Relaxed structures from a DFT study of the aqueous equilibrium [Al(NO3)(H2O)5]²⁺ ⇌ [Al(NO3)(OH)(H2O)4]⁺ + H⁺; ligand, in any protonation state: nitrate

They can include metastable forms and fragments. Learned potentials proposed many of the starting structures.

A dissolved species (1 Al, 10 H, 1 N and 8 O atoms, charge +2, singlet), relaxed in B3LYP-D4 in a continuum of water:
20
pbc="F F F"
Al 0.244 -0.052 -0.025
O -0.731 1.588 0.023
N -2.007 1.807 0.091
O -2.794 0.922 -0.266
O -2.371 2.901 0.491
O -0.689 -0.702 1.512
O 1.334 -1.615 -0.022
O -1.031 -0.844 -1.178
O 1.204 0.601 -1.543
O 1.486 0.803 1.134
H -1.3 -1.456 1.463
H -0.274 -0.707 2.391
H 1.093 -2.408 0.488
H 1.823 -1.901 -0.813
H -1.116 -1.81 -1.24
H -1.928 -0.45 -1.056
H 2.153 0.804 -1.491
H 1.02 0.261 -2.436
H 1.479 1.765 1.274
H 2.406 0.495 1.201

A dissolved species (1 Al, 10 H, 1 N and 8 O atoms, charge +2, singlet), relaxed in B3LYP-D4 in a continuum of water:
20
pbc="F F F"
Al -0.151 -0.031 0.2
O -0.246 1.073 -1.354
N 0.598 1.245 -2.323
O 0.17 1.709 -3.368
O 1.789 0.956 -2.15
O -2 -0.364 -0.095
O -0.216 -1.128 1.758
O 0.261 -1.564 -0.863
O -0.578 1.493 1.271
O 1.69 0.336 0.434
H -2.587 -0.643 0.63
H -2.523 0.167 -0.721
H -0.109 -0.754 2.65
H 0.16 -2.026 1.762
H -0.416 -2.225 -1.09
H 1.119 -2.018 -0.805
H 0.09 1.902 1.847
H -1.444 1.584 1.705
H 2.261 -0.274 0.932
H 2.13 0.559 -0.421

A dissolved species (1 Al, 10 H, 1 N and 8 O atoms, charge +2, singlet), relaxed in B3LYP-D4 in a continuum of water:
20
pbc="F F F"
Al -0.256 -0.048 0.017
O 0.803 0.528 -1.461
N 2.041 0.909 -1.518
O 2.597 0.857 -2.603
O 2.595 1.323 -0.492
O -1.412 -0.698 1.385
O 1.074 -1.321 0.535
O 0.51 1.254 1.162
O -1.595 1.217 -0.493
O -0.996 -1.306 -1.185
H -1.086 -1.257 2.111
H -2.152 -0.165 1.723
H 0.965 -2.269 0.351
H 1.578 -1.23 1.362
H 1.417 1.51 0.867
H 0.519 1.128 2.127
H -1.741 2.027 0.026
H -2.454 0.931 -0.849
H -1.695 -1.943 -0.961
H -0.711 -1.445 -2.103

A dissolved species (1 Al, 10 H, 1 N and 8 O atoms, charge +2, singlet), relaxed in B3LYP-D4 in a continuum of water:
20
pbc="F F F"
Al 0.153 0.009 0.208
O -0.744 -1.455 -0.626
N -1.368 -1.538 -1.759
O -1.147 -0.694 -2.637
O -2.14 -2.47 -1.911
O 0.811 0.645 -1.449
O -1.398 1.118 0.043
O 1.036 1.389 1.184
O 1.704 -1.09 0.391
O -0.523 -0.684 1.832
H -1.97 1.306 0.806
H -0.35 -0.308 2.711
H 2.003 1.412 1.284
H 0.229 0.371 -2.198
H 2.501 -0.927 -0.142
H 0.709 2.305 1.195
H -1.125 -1.442 1.916
H -1.419 1.89 -0.548
H 1.051 1.581 -1.562
H 1.986 -1.419 1.262

A dissolved species with 12 outer waters (1 Al, 34 H, 1 N and 20 O atoms, charge +2, singlet), relaxed in B3LYP-D4 in a continuum of water:
56
pbc="F F F"
Al -0.78 0.226 -0.204
O -0.848 1.093 -1.973
N -1.492 0.815 -3.048
O -2.4 -0.032 -3.019
O -1.185 1.414 -4.073
O -2.626 -0.203 -0.357
O -0.731 -0.553 1.517
O -0.277 -1.439 -1.029
O -1.235 1.911 0.539
O 1.018 0.726 -0.198
H -2.994 -0.976 0.156
H -2.882 -0.312 -1.3
H -0.191 -0.121 2.236
H -0.658 -1.547 1.632
H -0.975 -2.16 -1.139
H 0.514 -1.881 -0.607
H -0.553 2.381 1.095
H -2.121 2.012 0.988
H 1.704 0.358 0.421
H 1.421 1.429 -0.788
O 2.186 2.499 -1.733
H 2.567 1.892 -2.428
H 1.574 3.088 -2.2
O 1.753 -2.601 0.253
H 2.431 -3.122 -0.202
H 2.223 -1.883 0.74
O 2.906 3.564 0.729
H 3.668 3.093 1.1
H 2.782 3.187 -0.171
O -0.436 -3.166 1.813
H 0.392 -3.203 1.282
H -1.1 -3.617 1.269
O -3.54 -2.356 0.912
H -3.159 -2.5 1.793
H -4.5 -2.448 1.022
O 0.621 3.069 2.078
H 1.471 3.275 1.601
H 0.366 3.882 2.54
O 0.847 0.658 3.283
H 0.702 0.635 4.241
H 0.782 1.607 3.002
O -3.614 2.187 1.7
H -3.56 2.287 2.663
H -4.117 1.367 1.566
O 1.016 -1.107 -3.547
H 0.566 -1.238 -2.687
H 1.259 -1.997 -3.843
O 3.057 0.713 -3.525
H 3.869 0.265 -3.243
H 2.355 0.013 -3.514
O 2.674 -0.374 1.562
H 2.182 -0.061 2.358
H 3.589 -0.071 1.66
O -2.103 -3.312 -1.272
H -1.743 -4.206 -1.165
H -2.676 -3.163 -0.488

A dissolved species (1 Al, 9 H, 1 N and 8 O atoms, charge +1, singlet), relaxed in B3LYP-D4 in a continuum of water:
19
pbc="F F F"
Al 0.048 0.001 -0.507
O -0.847 0.401 1.189
N -0.393 0.532 2.39
O 0.798 0.823 2.566
O -1.178 0.378 3.316
O -1.037 1.471 -1.166
O 1.447 1.22 0.019
O -1.412 -1.284 -0.675
O 1.015 -1.432 0.416
O 0.65 -0.275 -2.145
H -1.307 1.447 -2.1
H -1.792 1.804 -0.654
H 1.567 1.251 0.997
H 2.318 1.121 -0.398
H -2.193 -1.232 -0.097
H -1.726 -1.484 -1.573
H 1.98 -1.368 0.508
H 0.811 -2.353 0.181
H 1.251 -1.02 -2.268

A dissolved species (1 Al, 7 H, 1 N and 7 O atoms, charge +1, singlet), relaxed in B3LYP-D4 in a continuum of water:
16
pbc="F F F"
Al -0.21 -0.03 -0.212
O 1.31 1.035 0.6
N 1.219 1.951 -0.292
O 0.292 1.709 -1.135
O 1.927 2.922 -0.326
O 1.19 -0.912 -1.207
O -0.078 -1.399 1.105
O -1.318 0.979 1.006
O -1.495 -0.444 -1.317
H 2.04 -1.168 -0.81
H 0.941 -1.598 -1.849
H -0.759 -1.51 1.791
H 0.269 -2.28 0.884
H -2.278 0.83 0.994
H -1.056 1.171 1.923
H -1.993 -1.255 -1.155

A dissolved species (1 Al, 9 H, 1 N and 8 O atoms, charge +1, singlet), relaxed in B3LYP-D4 in a continuum of water:
19
pbc="F F F"
Al 0.125 -0.113 -0.493
O -0.857 0.392 1.145
N -0.563 0.379 2.397
O 0.448 -0.228 2.786
O -1.309 0.97 3.167
O -0.98 1.329 -1.203
O 1.437 1.251 -0.024
O -1.285 -1.441 -0.656
O 1.242 -1.315 0.518
O 0.726 -0.578 -2.089
H -1.195 1.299 -2.15
H -1.767 1.65 -0.731
H 2.38 1.016 -0.01
H 1.366 2.127 -0.438
H -2.101 -1.363 -0.135
H -1.536 -1.729 -1.55
H 1.159 -2.266 0.338
H 1.137 -1.174 1.491
H 1.574 -0.207 -2.363

A dissolved species (1 Al, 9 H, 1 N and 8 O atoms, charge +1, singlet), relaxed in B3LYP-D4 in a continuum of water:
19
pbc="F F F"
Al 0.285 -0.16 -0.301
O 0.828 0.503 1.476
N 0.183 0.839 2.535
O -1.049 1.013 2.478
O 0.813 0.985 3.574
O -1.437 0.662 -0.084
O -0.358 -0.77 -2.035
O 0.844 1.566 -1.026
O -0.467 -1.744 0.573
O 1.855 -0.915 -0.577
H 1.625 1.577 -1.604
H -0.004 -2.588 0.441
H 0.288 -1.241 -2.589
H -2.233 0.222 -0.427
H 2.48 -0.923 0.159
H 0.194 2.185 -1.4
H -1.42 -1.931 0.556
H -1.591 0.877 0.873
H -0.837 -0.159 -2.622

A dissolved species (1 Al, 9 H, 1 N and 8 O atoms, charge +1, singlet), relaxed in B3LYP-D4 in a continuum of water:
19
pbc="F F F"
Al 0.436 0.26 -0.08
O -1.245 -0.439 0.685
N -2.057 -1.38 0.356
O -3.124 -1.449 0.952
O -1.744 -2.182 -0.539
O 1.227 -0.504 1.525
O 1.995 0.988 -0.483
O -0.611 0.851 -1.617
O -0.193 1.856 0.846
O 0.7 -1.37 -1.07
H -0.096 -1.956 -1.022
H 2.038 -0.095 1.871
H 0.674 -0.744 2.287
H 2.089 1.366 -1.366
H -0.306 0.609 -2.508
H -0.885 1.783 -1.653
H 0.482 2.497 1.125
H -0.864 1.809 1.548
H 1.484 -1.9 -0.855

A dissolved species with 12 outer waters (1 Al, 33 H, 1 N and 20 O atoms, charge +1, singlet), relaxed in B3LYP-D4 in a continuum of water:
55
pbc="F F F"
Al 0.75 -0.398 0.522
O 1.606 0.199 2.239
N 1.157 0.339 3.429
O -0.068 0.278 3.641
O 1.963 0.538 4.334
O -0.864 0.406 1.108
O -0.086 -0.939 -1.088
O 1.173 1.365 -0.174
O 0.154 -2.006 1.469
O 2.322 -1.154 0.056
H 1.918 1.478 -0.839
H 0.631 -2.812 1.145
H 0.393 -1.483 -1.781
H -1.76 0.214 0.711
H 2.988 -1.194 0.755
H 0.397 1.888 -0.518
H -0.813 -2.2 1.345
H -0.935 0.404 2.087
H -0.763 -0.387 -1.566
O -2.926 2.806 0.805
H -2.399 2.908 1.642
H -3.564 3.535 0.805
O 1.132 -2.287 -3.01
H 1.207 -3.224 -2.77
H 2.045 -1.921 -2.905
O -3.272 0.128 0.052
H -3.427 1.052 0.351
H -3.003 0.22 -0.889
O 3.12 1.693 -1.931
H 2.793 2.135 -2.73
H 3.323 0.765 -2.208
O 1.488 -3.886 0.037
H 0.671 -3.965 -0.507
H 1.909 -3.042 -0.234
O -1.91 0.569 -2.302
H -1.581 1.473 -2.07
H -2.027 0.543 -3.263
O 3.418 -0.984 -2.304
H 4.296 -1.393 -2.316
H 3.069 -1.082 -1.36
O -1.321 3.093 2.985
H -0.407 3.176 2.615
H -1.285 2.28 3.513
O -2.421 -2.502 0.825
H -3.028 -2.971 1.419
H -2.859 -1.652 0.612
O -0.948 2.769 -1.08
H -0.774 3.647 -1.45
H -1.67 2.885 -0.408
O -1.065 -4.102 -1.11
H -1.583 -3.528 -0.505
H -1.151 -3.68 -1.978
O 1.245 3.275 1.98
H 1.335 2.604 1.271
H 1.405 4.124 1.541
